Relaxed structures from a DFT study of these cases:
- HfI4 adsorbed on a full inhibitor layer of butanethiol (bound by BuSH + OH* → C4H9S* + H2O; 3.3 per nm²) on amorphous HfO2 with 6.7 OH per nm²
- the reaction [C4H9S]* + HfI4 → I* + [C4H9S]HfI3 at a full inhibitor layer of butanethiol (bound by BuSH + OH* → C4H9S* + H2O; 3.3 per nm²) on amorphous HfO2 with 6.7 OH per nm²
- the reaction O-H* + HfI4 → O-HfI3* + HI at a full inhibitor layer of butanethiol (bound by BuSH + OH* → C4H9S* + H2O; 3.3 per nm²) on amorphous HfO2 with 6.7 OH per nm²
- HfI4 adsorbed on a full inhibitor layer of butanethiol (bound by BuSH + OH* → C4H9S* + H2O; 3.3 per nm²), less one molecule per cell, on amorphous HfO2 with 6.7 OH per nm²
- the reaction [C4H9S]* + HfI4 → I* + [C4H9S]HfI3 at a full inhibitor layer of butanethiol (bound by BuSH + OH* → C4H9S* + H2O; 3.3 per nm²), less one molecule per cell, on amorphous HfO2 with 6.7 OH per nm²
- the reaction O-H* + HfI4 → O-HfI3* + HI at a full inhibitor layer of butanethiol (bound by BuSH + OH* → C4H9S* + H2O; 3.3 per nm²), less one molecule per cell, on amorphous HfO2 with 6.7 OH per nm²

They can include metastable forms and reference structures, such as a clean host or a free molecule. Learned potentials proposed many of the starting structures, and made any amorphous part.

A slab (C12H37Hf28IO59S3), relaxed in r2SCAN+rVV10 with the first 49 atoms held:
140
Lattice="11.0452 0 0 -0.3012 10.8186 0 0 0 32.5" pbc="T T F"
H 3.936 6.808 6
O 4.147 7.473 6.655
H 0.503 1.544 7.021
H 2.618 3.776 7.005
O 1.034 0.885 7.479
O 1.971 3.436 7.627
H 6.892 8.544 7.691
O 1.544 9.102 7.869
O 9.528 8.735 8.066
Hf 3.057 7.979 8.209
H 4.377 10.627 8.22
O 2.018 6.307 8.3
O 4.565 9.685 8.312
O 6.901 8.257 8.61
Hf -0.088 9.996 8.559
O 10.165 4.413 8.75
Hf 2.333 1.742 8.914
O 4.261 1.958 8.916
Hf 1.026 4.792 8.981
H 6.879 6.044 8.958
O 9.872 0.572 9.287
O 6.962 5.309 9.578
O 7.571 2.533 9.751
Hf 8.725 8.243 9.782
O 1.72 0.124 9.932
Hf 5.617 9.168 10.042
O 1.548 3.061 10.13
Hf 8.717 4.309 10.109
O 3.958 7.954 10.117
Hf 5.618 2.347 10.356
O 9.403 6.454 10.389
O 10.53 9.066 10.431
O 5.564 0.263 10.567
Hf 8.797 1.012 10.78
O 7.66 9.826 10.836
O 0.983 5.385 10.872
O 5.046 4.194 10.951
O 6.887 7.56 10.973
O 9.74 2.813 11.216
Hf 6.206 5.764 11.69
O 1.466 8.172 11.661
Hf 0.733 10.249 11.7
Hf -0.152 6.857 11.828
Hf 0.517 3.438 11.92
O 7.726 4.499 11.956
O 4.279 2.079 12.061
O 6.846 1.814 12.203
Hf 3.387 7.977 12.179
O 5.192 9.052 12.168
O 9.976 0.191 12.259
O 1.013 1.501 12.365
O 4.197 6.158 12.392
O 10.278 5.042 12.606
O 2.807 10.193 12.589
Hf 5.139 0.314 12.687
Hf 7.379 8.7 12.742
Hf 4.037 3.956 12.804
O 9.404 8.124 12.809
O 2.045 4.112 13.159
O 6.841 6.855 13.404
O 6.677 10.439 13.522
Hf 7.403 3.174 13.583
O 5.79 4.362 13.597
O 0.438 9.911 13.727
O 0.386 6.852 13.918
Hf 10.781 1.075 13.997
O -0.039 3.157 14.22
O 8.85 1.784 14.3
O 2.992 8.088 14.253
O 3.804 2.776 14.552
Hf 10.265 5.138 14.592
O 4.432 0.142 14.653
O 8.268 4.741 14.824
H 4.896 6.63 14.783
Hf 10.131 8.602 14.756
Hf 2.237 10.088 14.757
O 7.878 8.689 14.931
O 6.469 1.872 14.972
O 1.56 1.218 15.093
Hf 1.912 3.349 15.087
Hf 7.886 0.221 15.152
O 3.251 5.224 15.271
Hf 7.483 6.626 15.303
Hf 1.882 6.835 15.407
O 9.582 10.522 15.355
O 5.385 6.56 15.619
O 9.516 6.827 15.634
O 0.802 5.019 15.839
O 0.918 8.606 15.846
Hf 4.707 1.723 15.972
O 5.558 3.523 16.837
O 3.083 3.136 16.927
H 6.519 3.593 16.864
Hf 4.369 5.225 16.928
H 8.439 3.766 17.028
O 2.96 6.843 17.215
S 3.059 10.595 17.245
H 10.006 1.894 17.303
S 6.768 0.488 17.408
H 1.155 0.688 17.463
H 10.916 3.414 17.471
H 5.496 9.135 17.735
H 2.779 3.006 17.836
S 6.727 6.289 17.777
C 10.132 2.791 17.915
C 8.831 3.576 18.035
H 2.846 7.38 18.004
H 0.874 9.023 18.082
C 1.845 0.229 18.174
H 9.642 5.575 18.168
H 7.154 9.207 18.337
C 6.2 9.736 18.311
H 9.948 10.504 18.477
H 8.087 2.967 18.559
C 9.015 4.902 18.764
C 0.909 9.824 18.824
H 2.121 0.974 18.926
H 10.489 2.472 18.897
H 9.782 8.08 19.019
C 7.719 5.596 19.15
C 10.531 10.091 19.309
H 4.778 10.626 19.638
H 9.565 4.717 19.695
I 3.771 4.782 19.742
H 7.047 4.915 19.68
H 1.533 9.478 19.656
C 5.669 9.994 19.709
H 7.925 6.44 19.811
H 4.614 8.122 19.797
C 9.854 8.824 19.818
H 10.837 0.038 20.093
H 8.843 9.027 20.18
H 6.409 10.556 20.289
C 5.312 8.693 20.419
H 6.204 8.064 20.508
H 10.419 8.374 20.638
H 3.793 9.527 21.718
C 4.703 8.928 21.793
H 4.445 7.985 22.277
H 5.396 9.464 22.446

A slab (C12H38Hf29I4O60S3), relaxed in r2SCAN+rVV10 with the first 49 atoms held:
146
Lattice="11.0452 0 0 -0.3012 10.8186 0 0 0 30" pbc="T T F"
H 3.936 6.808 6
O 4.147 7.473 6.655
H 0.503 1.544 7.021
H 2.618 3.776 7.005
O 1.034 0.885 7.479
O 1.971 3.436 7.627
H 6.892 8.544 7.691
O 1.544 9.102 7.87
O 9.528 8.735 8.066
Hf 3.057 7.979 8.209
H 4.377 10.627 8.22
O 2.018 6.307 8.3
O 4.565 9.685 8.312
O 6.901 8.257 8.61
Hf -0.088 9.996 8.559
O 10.165 4.413 8.75
Hf 2.333 1.742 8.914
O 4.261 1.958 8.916
Hf 1.026 4.792 8.981
H 6.879 6.044 8.958
O 9.872 0.572 9.287
O 6.962 5.309 9.578
O 7.571 2.533 9.751
Hf 8.725 8.243 9.782
O 1.72 0.124 9.932
Hf 5.617 9.168 10.042
O 1.548 3.061 10.13
Hf 8.717 4.309 10.109
O 3.958 7.954 10.117
Hf 5.618 2.347 10.356
O 9.403 6.454 10.389
O 10.53 9.066 10.431
O 5.564 0.263 10.567
Hf 8.797 1.012 10.78
O 7.66 9.826 10.836
O 0.983 5.385 10.872
O 5.046 4.194 10.951
O 6.887 7.56 10.973
O 9.74 2.813 11.216
Hf 6.206 5.764 11.69
O 1.466 8.172 11.661
Hf 0.733 10.249 11.7
Hf -0.152 6.857 11.828
Hf 0.517 3.438 11.92
O 7.726 4.499 11.956
O 4.279 2.079 12.061
O 6.846 1.814 12.203
Hf 3.387 7.977 12.179
O 5.192 9.052 12.168
O 9.972 0.188 12.259
O 1.012 1.5 12.365
O 4.174 6.15 12.357
O 10.278 5.034 12.604
O 2.8 10.178 12.594
Hf 5.149 0.323 12.686
Hf 7.376 8.711 12.736
Hf 4.026 3.965 12.8
O 9.397 8.117 12.802
O 2.039 4.133 13.183
O 6.812 6.871 13.405
O 6.668 10.442 13.532
Hf 7.372 3.18 13.601
O 5.774 4.396 13.605
O 0.427 9.894 13.717
O 0.391 6.847 13.91
Hf 10.775 1.07 13.991
O -0.032 3.142 14.238
O 8.839 1.793 14.286
O 3.037 8.061 14.28
O 3.784 2.788 14.549
O 4.414 0.153 14.634
Hf 10.267 5.124 14.584
Hf 10.129 8.609 14.748
Hf 2.232 10.076 14.744
O 8.27 4.741 14.814
O 7.893 8.704 14.924
O 6.425 1.889 14.965
O 1.55 1.174 15.085
Hf 1.915 3.313 15.122
Hf 7.897 0.244 15.152
H 4.856 7.503 15.185
Hf 7.492 6.652 15.277
O 3.31 5.217 15.407
Hf 1.866 6.826 15.415
O 9.583 10.531 15.354
O 9.508 6.826 15.595
O 0.815 5.013 15.833
O 5.441 7.057 15.827
O 0.91 8.59 15.842
Hf 4.646 1.706 15.981
O 5.331 3.621 16.773
Hf 4.501 5.54 16.913
O 2.888 2.76 16.967
H 6.261 3.55 17.018
H 8.14 3.892 17.179
O 2.906 6.919 17.231
S 3.159 10.412 17.182
S 6.845 0.734 17.373
H 2.376 2.203 17.565
H 1.242 0.442 17.654
H 10.455 3.114 17.803
H 9.933 5.556 17.835
S 7.04 5.969 17.752
H 2.926 7.603 17.917
C 8.076 4.49 18.095
C 1.659 10.642 18.208
H 6.881 9.349 18.288
H 1.206 9.65 18.285
H 1.197 4.701 18.606
C 9.469 4.877 18.558
C 6.814 10.348 18.721
H 9.188 0.093 18.81
C 10.352 3.65 18.759
H 3.845 3.914 18.761
H 7.565 3.904 18.864
O 3.993 4.869 18.887
H 8.503 7.913 19.187
H 10.023 8.814 19.223
C 0.676 4.037 19.299
H 5.922 10.379 19.348
H 9.857 2.954 19.445
H 2.677 1.4 19.502
H 1.305 3.16 19.476
H 9.39 5.428 19.5
C 8.062 10.726 19.509
C 2.265 0.387 19.583
C 9.182 8.47 19.836
H 0.224 0.942 19.994
H 8.169 0.854 20.022
H 2.759 10.615 20.049
I 4.281 7.884 20.168
H 0.58 4.557 20.255
C 1.04 0.399 20.487
C 8.486 9.648 20.506
I 5.379 2.469 20.587
H 9.572 7.767 20.574
H 0.387 10.188 20.613
Hf 4.746 5.197 20.81
H 7.615 9.296 21.069
H 9.16 10.102 21.239
H 1.665 2.055 21.743
C 1.332 1.019 21.845
I 7.178 5.765 21.89
H 2.125 0.471 22.36
H 0.449 1.014 22.486
I 2.903 4.973 22.743

A slab (C12H38Hf29I4O60S3), relaxed in r2SCAN+rVV10 with the first 49 atoms held:
146
Lattice="11.0452 0 0 -0.3012 10.8186 0 0 0 30" pbc="T T F"
H 3.936 6.808 6
O 4.147 7.473 6.655
H 0.503 1.544 7.021
H 2.618 3.776 7.005
O 1.034 0.885 7.479
O 1.971 3.436 7.627
H 6.892 8.544 7.691
O 1.544 9.102 7.87
O 9.528 8.735 8.066
Hf 3.057 7.979 8.209
H 4.377 10.627 8.22
O 2.018 6.307 8.3
O 4.565 9.685 8.312
O 6.901 8.257 8.61
Hf -0.088 9.996 8.559
O 10.165 4.413 8.75
Hf 2.333 1.742 8.914
O 4.261 1.958 8.916
Hf 1.026 4.792 8.981
H 6.879 6.044 8.958
O 9.872 0.572 9.287
O 6.962 5.309 9.578
O 7.571 2.533 9.751
Hf 8.725 8.243 9.782
O 1.72 0.124 9.932
Hf 5.617 9.168 10.042
O 1.548 3.061 10.13
Hf 8.717 4.309 10.109
O 3.958 7.954 10.117
Hf 5.618 2.347 10.356
O 9.403 6.454 10.389
O 10.53 9.066 10.431
O 5.564 0.263 10.567
Hf 8.797 1.012 10.78
O 7.66 9.826 10.836
O 0.983 5.385 10.872
O 5.046 4.194 10.951
O 6.887 7.56 10.973
O 9.74 2.813 11.216
Hf 6.206 5.764 11.69
O 1.466 8.172 11.661
Hf 0.733 10.249 11.7
Hf -0.152 6.857 11.828
Hf 0.517 3.438 11.92
O 7.726 4.499 11.956
O 4.279 2.079 12.061
O 6.846 1.814 12.203
Hf 3.387 7.977 12.179
O 5.192 9.052 12.168
O 9.977 0.191 12.258
O 1.013 1.503 12.366
O 4.184 6.153 12.363
O 10.279 5.038 12.611
O 2.805 10.186 12.589
Hf 5.14 0.317 12.685
Hf 7.378 8.705 12.735
Hf 4.035 3.963 12.809
O 9.402 8.121 12.804
O 2.043 4.114 13.171
O 6.821 6.863 13.404
O 6.673 10.439 13.517
Hf 7.393 3.171 13.59
O 5.787 4.379 13.614
O 0.437 9.908 13.722
O 0.395 6.851 13.913
Hf 10.781 1.076 13.997
O -0.034 3.153 14.241
O 8.849 1.788 14.289
O 3.031 8.083 14.274
O 4.421 0.155 14.641
O 3.8 2.776 14.55
Hf 10.271 5.131 14.594
Hf 10.136 8.607 14.75
O 8.273 4.735 14.83
Hf 2.234 10.095 14.752
O 7.884 8.698 14.925
O 6.459 1.873 14.98
Hf 7.899 0.215 15.143
O 1.563 1.208 15.096
Hf 1.922 3.332 15.105
H 4.826 7.281 15.092
O 3.29 5.255 15.287
Hf 7.485 6.641 15.285
O 9.59 10.524 15.348
Hf 1.876 6.839 15.411
O 9.509 6.829 15.604
O 0.819 5.023 15.847
O 5.405 6.888 15.772
O 0.915 8.606 15.843
Hf 4.684 1.706 15.989
O 5.523 3.566 16.747
H 6.486 3.552 16.73
Hf 4.477 5.329 16.849
O 3.066 3.064 16.923
H 8.18 3.951 17.235
O 2.972 6.941 17.216
S 3.081 10.5 17.216
S 6.768 0.52 17.352
H 0.707 10.681 17.569
H 3.104 7.795 17.657
H 2.806 2.919 17.841
S 6.98 5.989 17.758
H 9.894 5.634 17.91
H 10.361 3.145 17.979
C 8.052 4.549 18.145
H 5.951 9.1 18.097
H 8.394 9.092 18.087
C 1.88 0.096 18.184
H 1.887 1.173 18.365
H 1.14 4.751 18.495
C 6.479 9.948 18.538
C 9.422 4.97 18.643
C 10.315 3.758 18.891
H 7.531 3.943 18.89
O 3.846 5.111 18.887
H 3.234 5.869 18.939
C 7.906 9.596 18.932
H 8.462 10.523 19.106
C 0.672 4.177 19.3
H 1.465 9.088 19.303
H 5.896 10.297 19.392
H 1.306 3.315 19.531
C 1.554 10.163 19.501
H 9.311 5.547 19.566
H 9.865 3.124 19.663
H 10.507 10.492 19.89
I 4.726 2.169 20.01
H 2.509 10.305 20.017
H 7.339 7.845 20.06
H 0.651 4.802 20.196
C 7.984 8.72 20.183
H 9.007 8.336 20.268
C 0.418 10.616 20.41
H 0.827 0.87 20.612
Hf 4.505 4.828 20.865
I 4.036 7.592 20.938
H 6.585 9.818 21.444
H 0.28 8.774 21.546
C 7.618 9.466 21.459
H 8.264 10.336 21.603
C 0.401 9.845 21.724
I 7.026 4.97 21.84
H 7.723 8.819 22.332
H 1.34 9.982 22.265
H 10.634 10.171 22.373
I 2.769 4.263 22.843

A slab (C12H38Hf29I4O60S3), relaxed in r2SCAN+rVV10 with the first 49 atoms held:
146
Lattice="11.0452 0 0 -0.3012 10.8186 0 0 0 30" pbc="T T F"
H 3.936 6.808 6
O 4.147 7.473 6.655
H 0.503 1.544 7.021
H 2.618 3.776 7.005
O 1.034 0.885 7.479
O 1.971 3.436 7.627
H 6.892 8.544 7.691
O 1.544 9.102 7.87
O 9.528 8.735 8.066
Hf 3.057 7.979 8.209
H 4.377 10.627 8.22
O 2.018 6.307 8.3
O 4.565 9.685 8.312
O 6.901 8.257 8.61
Hf -0.088 9.996 8.559
O 10.165 4.413 8.75
Hf 2.333 1.742 8.914
O 4.261 1.958 8.916
Hf 1.026 4.792 8.981
H 6.879 6.044 8.958
O 9.872 0.572 9.287
O 6.962 5.309 9.578
O 7.571 2.533 9.751
Hf 8.725 8.243 9.782
O 1.72 0.124 9.932
Hf 5.617 9.168 10.042
O 1.548 3.061 10.13
Hf 8.717 4.309 10.109
O 3.958 7.954 10.117
Hf 5.618 2.347 10.356
O 9.403 6.454 10.389
O 10.53 9.066 10.431
O 5.564 0.263 10.567
Hf 8.797 1.012 10.78
O 7.66 9.826 10.836
O 0.983 5.385 10.872
O 5.046 4.194 10.951
O 6.887 7.56 10.973
O 9.74 2.813 11.216
Hf 6.206 5.764 11.69
O 1.466 8.172 11.661
Hf 0.733 10.249 11.7
Hf -0.152 6.857 11.828
Hf 0.517 3.438 11.92
O 7.726 4.499 11.956
O 4.279 2.079 12.061
O 6.846 1.814 12.203
Hf 3.387 7.977 12.179
O 5.192 9.052 12.168
O 9.97 0.186 12.258
O 1.009 1.498 12.362
O 4.179 6.152 12.359
O 10.277 5.035 12.605
O 2.803 10.181 12.59
Hf 5.14 0.319 12.682
Hf 7.377 8.711 12.738
Hf 4.031 3.964 12.807
O 9.398 8.118 12.802
O 2.043 4.125 13.175
O 6.816 6.869 13.401
O 6.666 10.444 13.536
Hf 7.382 3.18 13.598
O 5.782 4.393 13.612
O 0.429 9.896 13.717
O 0.399 6.843 13.908
Hf 10.77 1.069 13.991
O -0.033 3.143 14.233
O 8.84 1.793 14.294
O 3.04 8.067 14.279
O 3.792 2.781 14.548
O 4.419 0.159 14.633
Hf 10.271 5.124 14.585
Hf 10.13 8.612 14.747
Hf 2.233 10.082 14.745
O 8.274 4.739 14.824
O 7.889 8.699 14.921
O 6.452 1.908 15.001
O 1.549 1.179 15.077
Hf 1.919 3.31 15.112
H 4.844 7.461 15.143
Hf 7.88 0.244 15.16
Hf 7.496 6.653 15.275
O 9.575 10.529 15.348
O 3.316 5.229 15.361
Hf 1.869 6.827 15.412
O 9.514 6.828 15.592
O 0.821 5.01 15.831
O 5.429 7.034 15.798
O 0.912 8.59 15.839
Hf 4.655 1.701 15.991
O 5.362 3.604 16.799
H 6.323 3.586 16.872
Hf 4.498 5.513 16.886
O 2.916 2.804 16.952
O 2.922 6.891 17.231
S 3.115 10.443 17.186
H 8.135 3.931 17.307
S 6.754 0.558 17.397
H 1.207 0.522 17.564
H 2.427 2.338 17.64
S 7.016 6.032 17.746
H 9.918 5.626 17.819
H 5.973 9.052 17.782
H 10.4 3.165 18.006
H 2.877 7.485 17.998
C 8.066 4.588 18.183
H 1.114 9.728 18.224
C 1.585 10.712 18.152
H 8.421 9.489 18.432
C 6.305 9.864 18.431
H 1.201 4.786 18.516
C 9.462 5.014 18.605
H 4.064 3.924 18.805
C 10.35 3.807 18.899
O 4.032 4.896 18.895
H 7.558 4.049 18.987
H 5.493 10.073 19.127
C 7.597 9.523 19.156
C 0.705 4.232 19.317
C 2.141 0.464 19.535
H 2.558 1.478 19.472
H 9.39 5.646 19.495
H 7.489 8.505 19.549
H 1.327 3.369 19.575
H 9.887 3.2 19.686
H 0.086 1.03 19.841
H 8.174 0.691 19.952
H 2.611 10.693 20.04
H 0.672 4.875 20.2
C 7.931 10.473 20.306
C 0.87 0.477 20.373
I 3.717 7.845 20.39
H 0.206 10.265 20.465
I 5.337 2.518 20.63
H 8.969 10.31 20.606
Hf 4.589 5.225 20.882
H 5.972 10.388 21.269
C 7.029 10.275 21.518
H 1.428 2.11 21.689
C 1.086 1.075 21.755
I 7.013 5.982 21.828
H 7.159 9.273 21.934
H 7.556 0.182 22.302
H 1.844 0.515 22.307
H 0.166 1.064 22.343
I 2.865 4.791 22.902

A slab (C12H38Hf28O60S3), relaxed in r2SCAN+rVV10 with the first 49 atoms held:
141
Lattice="11.0452 0 0 -0.3012 10.8186 0 0 0 30" pbc="T T F"
H 3.936 6.808 6
O 4.147 7.473 6.655
H 0.503 1.544 7.021
H 2.618 3.776 7.005
O 1.034 0.885 7.479
O 1.971 3.436 7.627
H 6.892 8.544 7.691
O 1.544 9.102 7.87
O 9.528 8.735 8.066
Hf 3.057 7.979 8.209
H 4.377 10.627 8.22
O 2.018 6.307 8.3
O 4.565 9.685 8.312
O 6.901 8.257 8.61
Hf -0.088 9.996 8.559
O 10.165 4.413 8.75
Hf 2.333 1.742 8.914
O 4.261 1.958 8.916
Hf 1.026 4.792 8.981
H 6.879 6.044 8.958
O 9.872 0.572 9.287
O 6.962 5.309 9.578
O 7.571 2.533 9.751
Hf 8.725 8.243 9.782
O 1.72 0.124 9.932
Hf 5.617 9.168 10.042
O 1.548 3.061 10.13
Hf 8.717 4.309 10.109
O 3.958 7.954 10.117
Hf 5.618 2.347 10.356
O 9.403 6.454 10.389
O 10.53 9.066 10.431
O 5.564 0.263 10.567
Hf 8.797 1.012 10.78
O 7.66 9.826 10.836
O 0.983 5.385 10.872
O 5.046 4.194 10.951
O 6.887 7.56 10.973
O 9.74 2.813 11.216
Hf 6.206 5.764 11.69
O 1.466 8.172 11.661
Hf 0.733 10.249 11.7
Hf -0.152 6.857 11.828
Hf 0.517 3.438 11.92
O 7.726 4.499 11.956
O 4.279 2.079 12.061
O 6.846 1.814 12.203
Hf 3.387 7.977 12.179
O 5.192 9.052 12.168
O 9.973 0.192 12.257
O 1.01 1.502 12.362
O 4.18 6.151 12.361
O 10.278 5.032 12.609
O 2.802 10.184 12.589
Hf 5.135 0.317 12.68
Hf 7.38 8.715 12.735
Hf 4.021 3.962 12.801
O 9.397 8.12 12.798
O 2.036 4.137 13.186
O 6.824 6.868 13.397
O 6.666 10.449 13.538
Hf 7.383 3.181 13.594
O 5.775 4.385 13.612
O 0.427 9.896 13.712
O 0.392 6.849 13.909
Hf 10.778 1.074 13.994
O 8.837 1.789 14.284
O -0.03 3.143 14.262
O 3.032 8.067 14.266
O 3.781 2.772 14.528
O 4.42 0.163 14.636
Hf 10.271 5.126 14.591
Hf 10.135 8.611 14.748
Hf 2.228 10.089 14.738
O 8.269 4.735 14.832
O 7.891 8.706 14.916
O 6.462 1.911 15.031
O 1.573 1.167 15.071
Hf 1.928 3.327 15.144
Hf 7.88 0.245 15.16
H 4.884 7.528 15.18
Hf 7.493 6.661 15.27
O 9.575 10.536 15.338
O 3.274 5.206 15.429
Hf 1.88 6.828 15.416
O 9.509 6.83 15.597
O 5.472 7.086 15.82
O 0.909 8.601 15.838
O 0.804 5.028 15.857
Hf 4.633 1.719 15.988
H 6.332 3.601 16.589
O 5.383 3.613 16.755
Hf 4.506 5.533 16.929
O 2.876 2.706 16.956
O 3.012 7.089 17.165
S 3.133 10.411 17.201
H 8.122 3.924 17.292
S 6.755 0.568 17.425
H 3.131 7.994 17.5
H 8.586 9.024 17.495
H 1.368 0.713 17.634
H 3.03 3.326 17.693
S 7.017 6.019 17.761
H 10.395 3.182 17.916
H 9.882 5.62 17.909
H 6.333 9.069 18.109
C 8.035 4.556 18.182
H 1.049 9.846 18.171
H 9.65 10.218 18.238
C 1.633 10.769 18.173
H 10.054 8.495 18.307
C 9.233 9.215 18.357
H 1.134 4.82 18.636
C 9.424 4.956 18.649
C 6.283 10.022 18.641
O 3.766 4.866 18.655
C 10.317 3.739 18.861
H 7.502 3.987 18.945
H 5.263 10.128 19.009
C 0.659 4.135 19.339
H 4.271 4.374 19.306
H 1.313 3.268 19.444
C 2.246 0.403 19.587
H 2.783 1.358 19.551
H 9.843 3.056 19.576
H 9.347 5.531 19.578
H 8.035 8.066 19.714
C 8.447 9.078 19.651
C 7.305 10.084 19.783
H 8.01 0.28 19.856
H 0.263 1.184 19.874
H 2.616 10.503 20.071
H 0.612 4.637 20.309
C 0.973 0.549 20.416
H 9.118 9.196 20.508
H 0.194 10.386 20.503
H 6.778 9.894 20.724
H 1.67 2.125 21.73
C 1.232 1.127 21.8
H 1.925 0.499 22.364
H 0.31 1.209 22.378

A slab (C12H38Hf29I4O60S3), relaxed in r2SCAN+rVV10 with the first 49 atoms held:
146
Lattice="11.0452 0 0 -0.3012 10.8186 0 0 0 30" pbc="T T F"
H 3.936 6.808 6
O 4.147 7.473 6.655
H 0.503 1.544 7.021
H 2.618 3.776 7.005
O 1.034 0.885 7.479
O 1.971 3.436 7.627
H 6.892 8.544 7.691
O 1.544 9.102 7.87
O 9.528 8.735 8.066
Hf 3.057 7.979 8.209
H 4.377 10.627 8.22
O 2.018 6.307 8.3
O 4.565 9.685 8.312
O 6.901 8.257 8.61
Hf -0.088 9.996 8.559
O 10.165 4.413 8.75
Hf 2.333 1.742 8.914
O 4.261 1.958 8.916
Hf 1.026 4.792 8.981
H 6.879 6.044 8.958
O 9.872 0.572 9.287
O 6.962 5.309 9.578
O 7.571 2.533 9.751
Hf 8.725 8.243 9.782
O 1.72 0.124 9.932
Hf 5.617 9.168 10.042
O 1.548 3.061 10.13
Hf 8.717 4.309 10.109
O 3.958 7.954 10.117
Hf 5.618 2.347 10.356
O 9.403 6.454 10.389
O 10.53 9.066 10.431
O 5.564 0.263 10.567
Hf 8.797 1.012 10.78
O 7.66 9.826 10.836
O 0.983 5.385 10.872
O 5.046 4.194 10.951
O 6.887 7.56 10.973
O 9.74 2.813 11.216
Hf 6.206 5.764 11.69
O 1.466 8.172 11.661
Hf 0.733 10.249 11.7
Hf -0.152 6.857 11.828
Hf 0.517 3.438 11.92
O 7.726 4.499 11.956
O 4.279 2.079 12.061
O 6.846 1.814 12.203
Hf 3.387 7.977 12.179
O 5.192 9.052 12.168
O 9.983 0.191 12.256
O 1.017 1.502 12.367
O 4.183 6.149 12.356
O 10.275 5.039 12.606
O 2.806 10.182 12.589
Hf 5.139 0.314 12.68
Hf 7.378 8.705 12.739
Hf 4.032 3.972 12.803
O 9.401 8.122 12.809
O 2.039 4.119 13.163
O 6.808 6.864 13.401
O 6.681 10.444 13.515
Hf 7.395 3.173 13.583
O 5.784 4.365 13.616
O 0.442 9.908 13.725
O 0.393 6.849 13.917
Hf 10.793 1.074 13.999
O -0.038 3.153 14.232
O 8.85 1.782 14.283
O 3.034 8.077 14.274
O 3.785 2.769 14.537
O 4.437 0.135 14.638
Hf 10.259 5.136 14.59
O 8.264 4.73 14.827
Hf 10.142 8.602 14.756
Hf 2.241 10.074 14.76
O 7.875 8.7 14.932
O 6.46 1.858 14.989
Hf 7.902 0.228 15.142
O 1.567 1.21 15.101
Hf 1.91 3.357 15.099
H 4.817 7.256 15.131
O 3.276 5.225 15.279
Hf 7.469 6.639 15.282
O 9.589 10.524 15.35
Hf 1.891 6.813 15.417
O 9.499 6.829 15.6
O 0.795 5.015 15.846
O 5.401 6.855 15.8
O 0.928 8.603 15.845
Hf 4.654 1.719 15.947
H 6.471 3.535 16.626
O 5.52 3.503 16.773
O 3.052 3.078 16.938
Hf 4.451 5.295 16.92
O 2.923 6.818 17.223
S 3.118 10.539 17.219
H 8.146 3.887 17.271
S 6.869 0.585 17.427
H 1.266 0.744 17.571
S 6.997 5.965 17.731
H 2.707 2.911 17.822
H 9.91 5.613 17.839
H 10.436 3.158 17.865
H 2.865 7.382 18.007
C 1.878 0.044 18.148
C 8.067 4.537 18.149
H 7.054 9.145 18.121
H 1.05 9.905 18.153
H 1.197 4.771 18.533
C 9.461 4.946 18.583
C 6.899 10.084 18.655
C 10.358 3.733 18.8
H 8.938 10.725 18.817
H 7.562 3.984 18.944
O 4.127 5.012 18.902
H 6.138 1.803 19.033
H 8.672 7.719 19.114
H 10.158 8.665 19.224
C 0.693 4.152 19.28
H 5.996 9.976 19.262
H 9.891 3.063 19.531
H 1.324 3.29 19.508
H 9.394 5.513 19.514
C 8.107 10.487 19.491
C 2.112 0.529 19.566
H 2.485 1.561 19.568
C 9.311 8.278 19.8
H 0.028 0.958 19.891
H 8.168 0.592 20.025
H 2.604 10.759 20.035
H 0.622 4.737 20.2
C 0.84 0.419 20.395
H 0.241 10.186 20.413
I 5.485 2.187 20.531
H 9.703 7.57 20.532
C 8.55 9.409 20.476
I 3.44 8.002 20.608
Hf 4.471 5.47 20.676
H 7.679 9.008 21.006
H 9.181 9.874 21.238
I 6.995 5.844 21.621
C 0.999 0.933 21.816
H 1.228 2 21.823
H 1.814 0.417 22.33
H 0.088 0.784 22.398
I 2.938 4.337 22.609
